Relaxed structures from a DFT study of these cases:
- (1,3-cyclohexadiene)(p-cymene)ruthenium adsorbed on a full inhibitor layer of acetic acid (bound by AcOH + OH* → C2H3O2* + H2O; 3.4 per nm²) on amorphous SiO2 with 4.1 OH per nm²
- the reaction O-H* + Ru(cymene)(chd) → O-Ru(chd)(cymene·H)* (Ru(cymene)(chd) = (1,3-cyclohexadiene)(p-cymene)ruthenium) at a full inhibitor layer of acetic acid (bound by AcOH + OH* → C2H3O2* + H2O; 3.4 per nm²) on amorphous SiO2 with 4.1 OH per nm²
- the reaction [C2H3O2]* + Ru(cymene)(chd) → [C2H3O2]Ru(cymene)* + chd (Ru(cymene)(chd) = (1,3-cyclohexadiene)(p-cymene)ruthenium) at a full inhibitor layer of acetic acid (bound by AcOH + OH* → C2H3O2* + H2O; 3.4 per nm²) on amorphous SiO2 with 4.1 OH per nm²
- the reaction O-H* + Ru(cymene)(chd) → O-Ru(cymene)(chd·H)* (Ru(cymene)(chd) = (1,3-cyclohexadiene)(p-cymene)ruthenium) at a full inhibitor layer of acetic acid (bound by AcOH + OH* → C2H3O2* + H2O; 3.4 per nm²) on amorphous SiO2 with 4.1 OH per nm²
- (1,3-cyclohexadiene)(p-cymene)ruthenium adsorbed on a full inhibitor layer of acetic acid (bound by AcOH + OH* → C2H3O2* + H2O; 3.4 per nm²), less one molecule per cell, on amorphous SiO2 with 4.1 OH per nm²
- the reaction O-H* + Ru(cymene)(chd) → O-Ru(cymene)(chd·H)* (Ru(cymene)(chd) = (1,3-cyclohexadiene)(p-cymene)ruthenium) at a full inhibitor layer of acetic acid (bound by AcOH + OH* → C2H3O2* + H2O; 3.4 per nm²), less one molecule per cell, on amorphous SiO2 with 4.1 OH per nm²
- the reaction O-H* + Ru(cymene)(chd) → O-Ru(chd)(cymene·H)* (Ru(cymene)(chd) = (1,3-cyclohexadiene)(p-cymene)ruthenium) at a full inhibitor layer of acetic acid (bound by AcOH + OH* → C2H3O2* + H2O; 3.4 per nm²), less one molecule per cell, on amorphous SiO2 with 4.1 OH per nm²
- the reaction [C2H3O2]* + Ru(cymene)(chd) → [C2H3O2]Ru(cymene)* + chd (Ru(cymene)(chd) = (1,3-cyclohexadiene)(p-cymene)ruthenium) at a full inhibitor layer of acetic acid (bound by AcOH + OH* → C2H3O2* + H2O; 3.4 per nm²), less one molecule per cell, on amorphous SiO2 with 4.1 OH per nm²

They can include metastable forms and reference structures, such as a clean host or a free molecule. Learned potentials proposed many of the starting structures, and made any amorphous part.

A slab (C24H42O64RuSi29), relaxed in r2SCAN+rVV10 with the first 34 atoms held:
160
Lattice="12.0481 0 0 -0.1842 12.0409 0 0 0 30" pbc="T T F"
H 6.495 8.504 6
H 1.397 2.37 6.221
H 5.891 4.253 6.189
H 11.44 11.547 6.236
O 0.269 11.591 6.618
O 0.771 2.226 6.933
O 8.161 3.645 7.092
H 10.633 4.226 7.212
Si 6.606 3.958 7.436
Si 6.571 8.685 7.449
Si 0.771 0.764 7.654
O 7.192 10.182 7.744
H 2.94 4.14 7.884
Si 9.444 3.98 8.027
O 5.941 2.668 8.148
O 7.549 7.546 8.092
O 5.076 8.57 8.086
O 2.237 0.405 8.21
O 6.488 5.182 8.481
O 9.145 0.083 8.704
O 11.695 0.874 8.784
O 9.067 5.368 8.81
O 3.884 10.753 8.875
O 9.703 2.679 8.951
Si 7.654 6.183 8.968
Si 7.948 10.878 9.001
Si 3.326 0.06 9.346
Si 10.2 1.178 9.301
Si 4.285 9.267 9.312
O 8.806 9.659 9.647
O 2.968 8.441 9.835
O 6.863 11.426 10.101
O 5.329 9.28 10.562
O 2.308 11.819 10.685
Si 3.004 4.297 9.326
O 3.02 5.894 9.443
O 4.47 1.162 9.658
Si 5.351 2.518 9.655
O 4.369 3.744 9.989
O 1.79 3.605 10.146
O 7.316 6.457 10.522
Si 2.861 7.017 10.56
O 6.529 2.639 10.767
O 10.321 1.1 10.907
Si 9.201 9.487 11.221
O 1.413 6.79 11.254
O 11.718 3.277 11.534
O 10.673 10.035 11.528
O 4.145 7.017 11.566
Si 1.286 3.309 11.662
O 9.013 7.971 11.738
Si 7.1 11.48 11.711
O 9.017 3.182 11.76
Si 10.435 2.376 11.916
Si 4.975 8.39 11.912
Si 7.578 2.459 11.981
Si 7.677 7.082 11.961
Si 1.998 0.283 12.137
O 7.884 0.878 12.088
O 8.183 10.371 12.094
O 1.956 1.92 12.197
O 0.315 11.817 12.381
O 6.408 7.947 12.523
O 1.685 4.578 12.631
Si 1.159 6.122 12.71
O 5.865 11.228 12.728
O 3.972 9.214 12.868
Si 11.38 10.641 12.853
O 7.99 5.933 13.044
O 2.751 11.584 13.238
O 11.676 6.157 13.266
O 10.711 1.864 13.406
O 0.163 9.372 13.424
O 7.011 2.855 13.453
O 1.903 7.18 13.71
O 10.336 11.314 13.916
H 5.635 4.892 14.032
Si 3.347 10.25 13.95
H 4.888 6.44 14.411
Si 1.112 8.464 14.372
Si 5.895 11.338 14.367
Si 10.263 0.785 14.518
Si 8.498 5.707 14.558
O 9.063 4.209 14.7
O 6.112 0.84 14.778
O 8.697 1.134 14.83
Si 7.297 1.932 14.774
C 5.158 5.465 14.828
Si 11.286 6.457 14.827
O 9.708 6.744 14.929
O 2.265 9.466 14.875
O 7.177 10.464 14.922
O 4.544 10.686 14.925
H 3.272 1.721 15.006
H 1.597 1.155 15.146
H 1.949 2.885 15.222
H 4.256 4.963 15.17
O 0.074 7.739 15.407
C 2.315 1.895 15.507
H 9.168 3.881 15.631
O 11.748 5.098 15.621
O 7.354 6.073 15.664
H 9.453 9.558 15.691
O 11.139 0.895 15.856
C 6.08 5.678 15.986
O 6.999 2.789 16.145
H 11.322 1.768 16.244
C 7.653 10.568 16.201
H 8.248 8.559 16.48
C 8.704 9.552 16.483
C 11.586 4.588 16.867
C 2.484 1.796 17.025
H 4.427 2.767 16.96
O 11.755 3.411 17.046
O 7.233 11.39 16.974
O 5.776 5.588 17.14
O 8.896 3.374 17.171
C 7.742 3.006 17.252
H 3.092 3.845 17.348
C 2.83 0.383 17.43
H 9.159 9.751 17.449
H 4.98 0.619 17.514
H 1.518 2.015 17.488
C 3.484 2.837 17.51
H 0.564 11.815 17.527
C 1.589 11.48 17.636
C 3.966 11.976 17.632
H 10.176 5.92 17.71
H 3.616 7.662 17.715
C 11.192 5.57 17.921
H 11.852 6.439 17.903
C 1.855 10.14 17.996
C 4.232 10.642 18.048
H 1.029 9.452 18.149
C 3.184 9.703 18.227
H 5.254 10.35 18.253
C 7.005 2.79 18.52
H 6.129 3.44 18.529
H 6.648 1.759 18.561
H 3.693 2.717 18.574
C 3.478 8.284 18.606
H 11.204 5.092 18.895
H 2.661 7.855 19.19
H 4.393 8.211 19.194
H 7.651 3.005 19.366
Ru 2.803 11.539 19.468
H 0.699 0.85 20.438
H 2.287 2.742 20.52
C 1.727 0.693 20.759
H 4.536 2.332 20.827
H 5.127 12.032 21.004
C 4.249 0.223 21.065
C 2.437 1.94 21.248
C 3.932 1.658 21.443
C 1.826 11.464 21.359
C 3.217 11.202 21.526
H 1.074 10.712 21.571
H 3.581 10.243 21.878
H 1.983 2.289 22.186
H 4.233 1.848 22.482

A slab (C24H42O64RuSi29), relaxed in r2SCAN+rVV10 with the first 34 atoms held:
160
Lattice="12.0481 0 0 -0.1842 12.0409 0 0 0 30" pbc="T T F"
H 6.495 8.504 6
H 1.397 2.37 6.221
H 5.891 4.253 6.189
H 11.44 11.547 6.235
O 0.269 11.591 6.618
O 0.771 2.226 6.933
O 8.161 3.645 7.092
H 10.633 4.226 7.212
Si 6.606 3.958 7.436
Si 6.571 8.685 7.449
Si 0.771 0.764 7.654
O 7.192 10.182 7.744
H 2.94 4.14 7.884
Si 9.444 3.98 8.027
O 5.941 2.668 8.148
O 7.549 7.546 8.092
O 5.076 8.57 8.086
O 2.237 0.405 8.21
O 6.488 5.182 8.481
O 9.145 0.083 8.704
O 11.695 0.874 8.784
O 9.067 5.368 8.81
O 3.884 10.753 8.875
O 9.703 2.679 8.951
Si 7.654 6.183 8.968
Si 7.948 10.878 9.001
Si 3.326 0.06 9.346
Si 10.2 1.178 9.301
Si 4.285 9.267 9.312
O 8.806 9.659 9.647
O 2.968 8.441 9.835
O 6.863 11.426 10.101
O 5.329 9.28 10.562
O 2.308 11.819 10.685
Si 2.999 4.301 9.328
O 2.995 5.895 9.471
O 4.469 1.166 9.663
Si 5.351 2.523 9.658
O 4.368 3.751 9.985
O 1.79 3.584 10.139
O 7.329 6.454 10.523
Si 2.842 7.025 10.585
O 6.528 2.656 10.776
O 10.34 1.103 10.905
Si 9.203 9.49 11.217
O 1.409 6.779 11.309
O 10.686 10.029 11.486
O 11.738 3.282 11.573
O 4.132 7.035 11.586
Si 1.309 3.315 11.666
O 9.024 7.977 11.74
Si 7.106 11.493 11.711
O 9.041 3.183 11.752
Si 10.453 2.371 11.921
Si 4.979 8.397 11.92
Si 7.596 2.472 11.973
Si 7.685 7.088 11.958
Si 2.012 0.293 12.134
O 7.904 0.892 12.06
O 8.193 10.385 12.092
O 1.969 1.924 12.212
O 0.332 11.813 12.361
O 6.42 7.956 12.497
O 1.75 4.567 12.627
O 5.875 11.287 12.745
Si 1.221 6.103 12.786
Si 11.422 10.607 12.8
O 4.001 9.256 12.877
O 8.01 5.936 13.035
O 0.217 9.344 13.348
O 2.763 11.626 13.255
O 10.724 1.815 13.404
O 11.76 6.062 13.413
O 7.068 2.859 13.468
O 1.961 7.226 13.712
O 10.391 11.25 13.892
Si 3.365 10.283 13.952
Si 1.146 8.483 14.358
Si 5.902 11.374 14.387
Si 10.259 0.702 14.472
O 9.286 4.184 14.515
Si 8.585 5.639 14.505
O 6.126 0.875 14.839
O 8.694 1.021 14.766
Si 7.354 1.914 14.764
Si 11.31 6.485 14.927
O 9.714 6.737 14.944
O 2.261 9.527 14.875
O 7.2 10.502 14.891
O 4.536 10.751 14.949
H 4.616 5.295 15.062
H 9.647 3.864 15.358
O 6.41 7.635 15.37
O 0.087 7.807 15.406
O 1.688 5.052 15.599
O 7.332 5.598 15.573
C 6.273 6.468 15.62
O 11.062 0.834 15.871
H 8.588 8.631 15.932
O 11.547 5.259 16.026
C 4.992 5.787 15.965
H 9.612 10.052 16.003
O 7.232 2.768 16.176
C 0.723 4.7 16.232
C 7.542 10.446 16.208
H 4.252 6.51 16.297
C 8.729 9.581 16.442
H 2.549 12.025 16.359
H 10.664 1.475 16.476
H 0.646 2.658 16.734
H 5.143 5.004 16.707
H 4.447 9.014 16.836
H 0.485 10.725 16.833
O 9.331 2.923 16.968
H 2.135 8.002 16.995
O 6.931 11.065 17.046
C 8.126 3.008 17.137
H 4.963 0.701 17.235
C 0.714 3.617 17.258
C 2.227 11.876 17.383
H 8.879 9.438 17.508
C 1.059 11.136 17.656
H 1.658 3.624 17.798
C 3.983 8.762 17.782
H 11.917 3.704 17.935
C 2.69 8.157 17.915
H 4.322 2.111 18.089
C 4.508 1.034 18.167
H 7.004 4.39 18.263
H 10.161 11.769 18.296
C 3.234 0.297 18.444
C 7.494 3.426 18.419
H 11.196 9.526 18.367
H 2.877 6.131 18.635
H 6.723 2.711 18.701
Ru 2.701 10.156 18.753
H 5.227 0.866 18.97
C 2.454 7.092 18.968
C 4.56 9.16 19.022
C 0.607 10.9 18.991
H 1.376 6.928 19.072
H 5.483 9.73 19.057
H 8.247 3.518 19.196
C 11.344 10.193 19.226
C 10.207 11.223 19.241
H 9.238 10.746 19.404
C 2.795 0.066 19.776
C 1.399 11.413 20.041
H 10.368 11.946 20.045
C 3.73 8.884 20.16
C 3.07 7.526 20.305
H 0.136 8.668 20.517
H 10.411 8.747 20.531
C 11.326 9.341 20.49
H 3.419 0.384 20.603
H 3.802 6.785 20.656
H 2.302 7.583 21.082
H 4.039 9.338 21.1
H 1.124 11.215 21.07
H 11.347 9.96 21.39

A slab (C24H42O64RuSi29), relaxed in r2SCAN+rVV10 with the first 34 atoms held:
160
Lattice="12.0481 0 0 -0.1842 12.0409 0 0 0 30" pbc="T T F"
H 6.495 8.504 6
H 1.397 2.37 6.221
H 5.891 4.253 6.189
H 11.44 11.547 6.235
O 0.269 11.591 6.618
O 0.771 2.226 6.933
O 8.161 3.645 7.092
H 10.633 4.226 7.212
Si 6.606 3.958 7.436
Si 6.571 8.685 7.449
Si 0.771 0.764 7.654
O 7.192 10.182 7.744
H 2.94 4.14 7.884
Si 9.444 3.98 8.027
O 5.941 2.668 8.148
O 7.549 7.546 8.092
O 5.076 8.57 8.086
O 2.237 0.405 8.21
O 6.488 5.182 8.481
O 9.145 0.083 8.704
O 11.695 0.874 8.784
O 9.067 5.368 8.81
O 3.884 10.753 8.875
O 9.703 2.679 8.951
Si 7.654 6.183 8.968
Si 7.948 10.878 9.001
Si 3.326 0.06 9.346
Si 10.2 1.178 9.301
Si 4.285 9.267 9.312
O 8.806 9.659 9.647
O 2.968 8.441 9.835
O 6.863 11.426 10.101
O 5.329 9.28 10.562
O 2.308 11.819 10.685
Si 2.994 4.3 9.328
O 2.986 5.894 9.478
O 4.471 1.166 9.664
Si 5.35 2.526 9.659
O 4.365 3.752 9.983
O 1.785 3.578 10.132
O 7.312 6.465 10.517
Si 2.841 7.027 10.591
O 6.526 2.667 10.781
O 10.337 1.1 10.905
Si 9.205 9.488 11.214
O 1.412 6.791 11.325
O 10.695 10.011 11.474
O 11.735 3.281 11.57
O 4.134 7.04 11.587
Si 1.306 3.316 11.662
O 9.015 7.978 11.736
Si 7.114 11.498 11.709
O 9.044 3.188 11.758
Si 10.453 2.368 11.921
Si 4.983 8.396 11.922
Si 7.597 2.481 11.977
Si 7.682 7.082 11.955
Si 2.003 0.297 12.129
O 7.901 0.899 12.054
O 8.203 10.392 12.093
O 1.965 1.925 12.208
O 0.324 11.815 12.351
O 6.42 7.951 12.522
O 1.749 4.567 12.617
Si 1.225 6.1 12.798
Si 11.429 10.596 12.787
O 5.886 11.283 12.75
O 4.014 9.26 12.888
O 8.034 5.919 13.006
O 0.243 9.343 13.33
O 2.754 11.628 13.25
O 10.719 1.81 13.403
O 11.763 6.067 13.421
O 7.085 2.864 13.478
O 1.97 7.217 13.73
Si 3.359 10.292 13.949
O 10.384 11.225 13.87
Si 1.157 8.484 14.356
Si 5.892 11.396 14.385
Si 10.269 0.68 14.46
Si 8.562 5.714 14.511
O 9.185 4.235 14.636
O 8.698 0.985 14.747
O 6.133 0.892 14.833
Si 7.38 1.915 14.769
Si 11.298 6.515 14.925
O 9.711 6.809 14.893
O 2.27 9.526 14.88
O 7.141 10.472 14.942
O 4.524 10.779 14.948
O 7.213 6.008 15.435
O 0.091 7.828 15.406
H 9.529 3.947 15.501
O 1.605 4.948 15.565
O 11.103 0.769 15.838
H 9.51 9.737 15.941
O 11.5 5.321 16.058
H 8.284 8.508 16.112
H 2.522 0.068 16.205
O 7.318 2.733 16.206
C 7.558 10.5 16.236
C 0.654 4.722 16.271
H 10.796 1.452 16.449
C 8.605 9.474 16.497
H 5.099 5.464 16.836
C 7.195 5.806 16.772
H 4.236 9.17 16.783
H 0.359 10.734 16.815
O 9.438 2.758 16.945
O 7.112 11.284 17.038
H 4.788 0.912 17.06
C 8.247 2.694 17.184
H 5.572 7.1 17.235
H 2.002 8.093 17.247
C 2.045 12.016 17.245
H 1.338 2.986 17.289
O 8.188 5.466 17.374
C 5.851 6.052 17.366
C 0.649 3.813 17.455
H 3.996 2.385 17.622
H 8.825 9.417 17.558
C 0.922 11.236 17.593
H 11.696 3.456 17.682
C 3.876 8.993 17.79
C 4.256 1.358 17.9
C 2.629 8.357 18.096
H 10.006 11.781 18.231
C 3.032 0.57 18.251
H 1.007 4.386 18.315
H 5.856 5.814 18.426
C 7.672 2.538 18.543
H 11.15 9.597 18.461
H 6.76 3.123 18.641
H 7.406 1.481 18.657
Ru 2.626 10.432 18.722
H 4.934 1.4 18.752
H 5.441 10.139 18.824
C 4.544 9.537 18.928
H 2.985 6.431 18.996
C 0.499 11.088 18.951
C 10.092 11.311 19.213
H 8.404 2.819 19.293
C 2.538 7.399 19.268
C 11.276 10.336 19.261
H 9.149 10.804 19.431
H 1.484 7.196 19.482
C 2.633 0.403 19.604
C 1.278 11.712 19.946
H 10.414 0.06 19.958
C 3.829 9.351 20.157
H 3.253 0.814 20.393
C 3.236 7.997 20.496
C 11.317 9.589 20.59
H 10.438 8.95 20.69
H 0.164 8.969 20.659
H 4.022 7.323 20.866
H 4.199 9.911 21.015
H 1.027 11.581 20.991
H 2.528 8.116 21.321
H 11.312 10.28 21.437

A slab (C8H20O64Si29), relaxed in r2SCAN+rVV10 with the first 34 atoms held:
121
Lattice="12.0481 0 0 -0.1842 12.0409 0 0 0 27.5" pbc="T T F"
H 6.495 8.504 6
H 1.397 2.37 6.221
H 5.891 4.253 6.189
H 11.44 11.547 6.235
O 0.269 11.591 6.618
O 0.771 2.226 6.933
O 8.161 3.645 7.092
H 10.633 4.226 7.212
Si 6.606 3.958 7.436
Si 6.571 8.685 7.449
Si 0.771 0.764 7.654
O 7.192 10.182 7.743
H 2.94 4.14 7.884
Si 9.444 3.98 8.027
O 5.941 2.668 8.148
O 7.549 7.546 8.092
O 5.076 8.57 8.086
O 2.237 0.405 8.21
O 6.488 5.182 8.481
O 9.145 0.083 8.704
O 11.695 0.874 8.784
O 9.067 5.368 8.81
O 3.884 10.753 8.875
O 9.703 2.679 8.951
Si 7.654 6.183 8.968
Si 7.948 10.878 9
Si 3.326 0.06 9.347
Si 10.2 1.178 9.301
Si 4.285 9.267 9.312
O 8.806 9.659 9.647
O 2.968 8.441 9.835
O 6.863 11.426 10.101
O 5.329 9.28 10.562
O 2.308 11.819 10.685
Si 2.995 4.299 9.327
O 2.99 5.893 9.472
O 4.471 1.165 9.664
Si 5.35 2.526 9.657
O 4.364 3.75 9.984
O 1.787 3.577 10.132
O 7.312 6.468 10.515
Si 2.843 7.025 10.585
O 6.533 2.671 10.766
O 10.331 1.099 10.907
Si 9.208 9.495 11.215
O 1.41 6.788 11.311
O 10.694 10.022 11.488
O 11.737 3.271 11.567
O 4.136 7.036 11.581
Si 1.308 3.311 11.66
O 9.016 7.985 11.735
Si 7.107 11.494 11.711
O 9.043 3.182 11.769
Si 10.453 2.365 11.926
Si 7.685 7.086 11.95
Si 4.981 8.394 11.921
Si 7.589 2.484 11.973
Si 2.012 0.292 12.134
O 7.881 0.9 12.059
O 8.207 10.399 12.094
O 1.973 1.922 12.209
O 0.33 11.818 12.361
O 6.419 7.948 12.521
O 1.741 4.568 12.615
Si 1.217 6.103 12.783
Si 11.422 10.613 12.803
O 5.885 11.254 12.752
O 4.004 9.248 12.888
O 8.051 5.918 12.992
O 2.761 11.614 13.252
O 10.726 1.826 13.415
O 11.749 6.076 13.399
O 0.223 9.354 13.358
O 7.051 2.879 13.46
O 1.958 7.223 13.713
O 10.379 11.258 13.882
Si 3.361 10.279 13.959
Si 1.149 8.483 14.361
Si 5.892 11.382 14.387
Si 10.246 0.709 14.477
Si 8.536 5.742 14.513
O 8.674 1.032 14.739
O 9.103 4.247 14.707
O 6.107 0.886 14.801
Si 7.334 1.93 14.753
Si 11.293 6.508 14.908
O 9.709 6.81 14.897
O 2.27 9.514 14.893
O 7.162 10.49 14.955
O 4.536 10.742 14.957
O 7.175 6.121 15.383
O 0.099 7.803 15.411
O 1.599 4.947 15.519
H 9.434 3.992 15.585
O 11.026 0.813 15.886
H 9.572 9.86 15.858
O 11.487 5.28 16.009
O 7.21 2.759 16.176
C 0.637 4.672 16.193
H 8.413 8.61 16.23
C 7.618 10.584 16.233
H 10.608 1.429 16.505
C 8.722 9.62 16.501
H 4.948 5.658 16.679
C 7.052 5.927 16.712
H 5.46 7.31 16.944
O 7.16 11.374 17.023
O 9.267 2.752 17.07
H 1.314 2.873 17.083
C 8.061 2.718 17.219
C 5.685 6.273 17.2
C 0.623 3.681 17.31
O 7.965 5.513 17.387
H 11.669 3.309 17.502
H 9.017 9.667 17.545
H 0.972 4.19 18.212
H 5.619 6.124 18.273
C 7.371 2.602 18.528
H 6.475 3.219 18.539
H 7.06 1.559 18.635
H 8.043 2.874 19.335

A slab (C8H20O64Si29), relaxed in r2SCAN+rVV10 with the first 34 atoms held:
121
Lattice="12.0481 0 0 -0.1842 12.0409 0 0 0 27.5" pbc="T T F"
H 6.495 8.504 6
H 1.397 2.37 6.221
H 5.891 4.253 6.189
H 11.44 11.547 6.235
O 0.269 11.591 6.618
O 0.771 2.226 6.933
O 8.161 3.645 7.092
H 10.633 4.226 7.212
Si 6.606 3.958 7.436
Si 6.571 8.685 7.449
Si 0.771 0.764 7.654
O 7.192 10.182 7.743
H 2.94 4.14 7.884
Si 9.444 3.98 8.027
O 5.941 2.668 8.148
O 7.549 7.546 8.092
O 5.076 8.57 8.086
O 2.237 0.405 8.21
O 6.488 5.182 8.481
O 9.145 0.083 8.704
O 11.695 0.874 8.784
O 9.067 5.368 8.81
O 3.884 10.753 8.875
O 9.703 2.679 8.951
Si 7.654 6.183 8.968
Si 7.948 10.878 9
Si 3.326 0.06 9.347
Si 10.2 1.178 9.301
Si 4.285 9.267 9.312
O 8.806 9.659 9.647
O 2.968 8.441 9.835
O 6.863 11.426 10.101
O 5.329 9.28 10.562
O 2.308 11.819 10.685
Si 3.002 4.298 9.327
O 3.011 5.893 9.465
O 4.471 1.164 9.662
Si 5.352 2.522 9.656
O 4.369 3.747 9.988
O 1.791 3.582 10.133
O 7.315 6.462 10.518
Si 2.847 7.023 10.578
O 6.54 2.664 10.758
O 10.339 1.101 10.906
Si 9.2 9.494 11.219
O 1.407 6.774 11.285
O 10.681 10.027 11.5
O 11.743 3.277 11.571
O 4.131 7.038 11.587
Si 1.314 3.311 11.661
O 9.015 7.98 11.738
Si 7.099 11.495 11.713
O 9.048 3.184 11.76
Si 10.459 2.367 11.925
Si 4.974 8.403 11.926
Si 7.598 2.478 11.963
Si 7.679 7.09 11.951
Si 2.008 0.287 12.136
O 7.896 0.897 12.053
O 8.186 10.386 12.094
O 1.973 1.92 12.21
O 0.323 11.818 12.358
O 6.412 7.947 12.519
O 1.755 4.57 12.613
O 5.869 11.283 12.746
Si 1.217 6.105 12.762
Si 11.41 10.62 12.814
O 4.003 9.255 12.891
O 8.005 5.929 13.018
O 2.747 11.607 13.255
O 10.729 1.826 13.414
O 7.044 2.885 13.44
O 11.753 6.063 13.377
O 0.201 9.36 13.38
O 1.952 7.235 13.683
H 5.404 5.198 13.841
O 10.371 11.272 13.892
Si 3.36 10.28 13.972
Si 1.144 8.482 14.362
Si 5.885 11.394 14.39
Si 10.229 0.721 14.481
Si 8.544 5.698 14.517
O 9.172 4.21 14.61
O 8.662 1.058 14.734
Si 7.32 1.946 14.747
H 4.097 6.073 14.699
O 6.096 0.903 14.805
C 5.054 5.571 14.806
Si 11.308 6.48 14.893
O 9.722 6.761 14.904
O 2.265 9.509 14.894
O 7.165 10.507 14.916
O 4.525 10.769 14.96
H 9.654 3.974 15.415
C 6.067 6.495 15.393
O 0.105 7.773 15.405
H 4.945 4.698 15.455
O 1.655 5.032 15.533
O 7.312 5.902 15.562
H 9.412 9.557 15.685
O 5.884 7.619 15.754
O 10.984 0.859 15.903
O 11.516 5.22 15.965
O 7.157 2.835 16.129
C 0.691 4.656 16.152
C 7.605 10.552 16.208
H 8.182 8.546 16.427
H 10.493 1.419 16.522
C 8.655 9.53 16.469
H 0.433 2.619 16.595
O 7.165 11.344 17.002
O 9.195 2.853 17.082
C 7.997 3.051 17.147
C 0.677 3.538 17.136
H 9.101 9.693 17.445
H 1.667 3.421 17.569
H 11.967 3.688 17.902
H 6.862 4.564 18.078
C 7.297 3.599 18.344
H 6.477 2.937 18.622
H 7.994 3.717 19.167

A slab (C8H20O64Si29), relaxed in r2SCAN+rVV10 with the first 34 atoms held:
121
Lattice="12.0481 0 0 -0.1842 12.0409 0 0 0 27.5" pbc="T T F"
H 6.495 8.504 6
H 1.397 2.37 6.221
H 5.891 4.253 6.189
H 11.44 11.547 6.235
O 0.269 11.591 6.618
O 0.771 2.226 6.933
O 8.161 3.645 7.092
H 10.633 4.226 7.212
Si 6.606 3.958 7.436
Si 6.571 8.685 7.449
Si 0.771 0.764 7.654
O 7.192 10.182 7.743
H 2.94 4.14 7.884
Si 9.444 3.98 8.027
O 5.941 2.668 8.148
O 7.549 7.546 8.092
O 5.076 8.57 8.086
O 2.237 0.405 8.21
O 6.488 5.182 8.481
O 9.145 0.083 8.704
O 11.695 0.874 8.784
O 9.067 5.368 8.81
O 3.884 10.753 8.875
O 9.703 2.679 8.951
Si 7.654 6.183 8.968
Si 7.948 10.878 9
Si 3.326 0.06 9.347
Si 10.2 1.178 9.301
Si 4.285 9.267 9.312
O 8.806 9.659 9.647
O 2.968 8.441 9.835
O 6.863 11.426 10.101
O 5.329 9.28 10.562
O 2.308 11.819 10.685
Si 3.01 4.296 9.326
O 3.031 5.892 9.449
O 4.47 1.161 9.657
Si 5.353 2.515 9.655
O 4.374 3.742 9.99
O 1.797 3.601 10.145
O 7.313 6.453 10.524
Si 2.862 7.018 10.561
O 6.532 2.629 10.766
O 10.322 1.096 10.905
O 1.409 6.791 11.246
Si 9.198 9.48 11.22
O 11.719 3.278 11.523
O 10.672 10.02 11.52
O 4.138 7.028 11.577
O 9.022 3.18 11.745
Si 1.285 3.312 11.659
O 9.009 7.965 11.737
Si 7.099 11.476 11.713
Si 10.438 2.375 11.909
Si 4.972 8.399 11.917
Si 7.587 2.452 11.974
Si 7.673 7.077 11.964
Si 1.991 0.285 12.135
O 7.892 0.871 12.089
O 8.178 10.363 12.093
O 1.949 1.921 12.206
O 0.308 11.814 12.36
O 6.405 7.947 12.523
O 1.682 4.581 12.626
Si 1.159 6.126 12.704
O 5.862 11.23 12.732
Si 11.382 10.634 12.839
O 3.978 9.231 12.88
O 7.987 5.932 13.052
O 11.675 6.167 13.257
O 2.732 11.596 13.254
O 10.711 1.863 13.396
O 7.036 2.851 13.449
O 0.178 9.373 13.411
O 1.908 7.184 13.7
O 10.333 11.303 13.896
Si 3.341 10.263 13.96
H 5.61 4.764 14.098
H 5.082 6.428 14.284
Si 1.116 8.464 14.366
Si 5.893 11.339 14.374
Si 10.289 0.774 14.51
Si 8.51 5.698 14.56
O 9.09 4.204 14.691
O 6.145 0.839 14.781
Si 7.329 1.927 14.768
C 5.186 5.476 14.808
Si 11.294 6.453 14.824
O 8.728 1.125 14.854
O 9.716 6.737 14.933
O 2.264 9.469 14.886
O 7.166 10.443 14.914
O 4.526 10.721 14.943
H 4.212 5.134 15.147
O 0.08 7.737 15.4
H 9.203 3.88 15.62
O 11.773 5.09 15.598
O 7.372 6.045 15.679
H 9.458 9.628 15.727
O 11.21 0.862 15.816
C 6.093 5.655 15.982
O 7.038 2.814 16.118
H 11.428 1.723 16.212
C 7.589 10.518 16.215
H 8.286 8.539 16.445
C 8.688 9.554 16.495
C 11.664 4.546 16.836
O 11.903 3.378 16.989
O 7.09 11.282 17
O 5.782 5.529 17.131
C 7.764 3.004 17.239
O 8.92 3.372 17.187
H 9.102 9.74 17.481
H 10.239 5.857 17.699
C 11.247 5.491 17.915
H 11.914 6.355 17.938
H 6.667 1.704 18.474
C 6.997 2.745 18.481
H 6.108 3.377 18.475
H 11.243 4.981 18.873
H 7.61 2.95 19.353
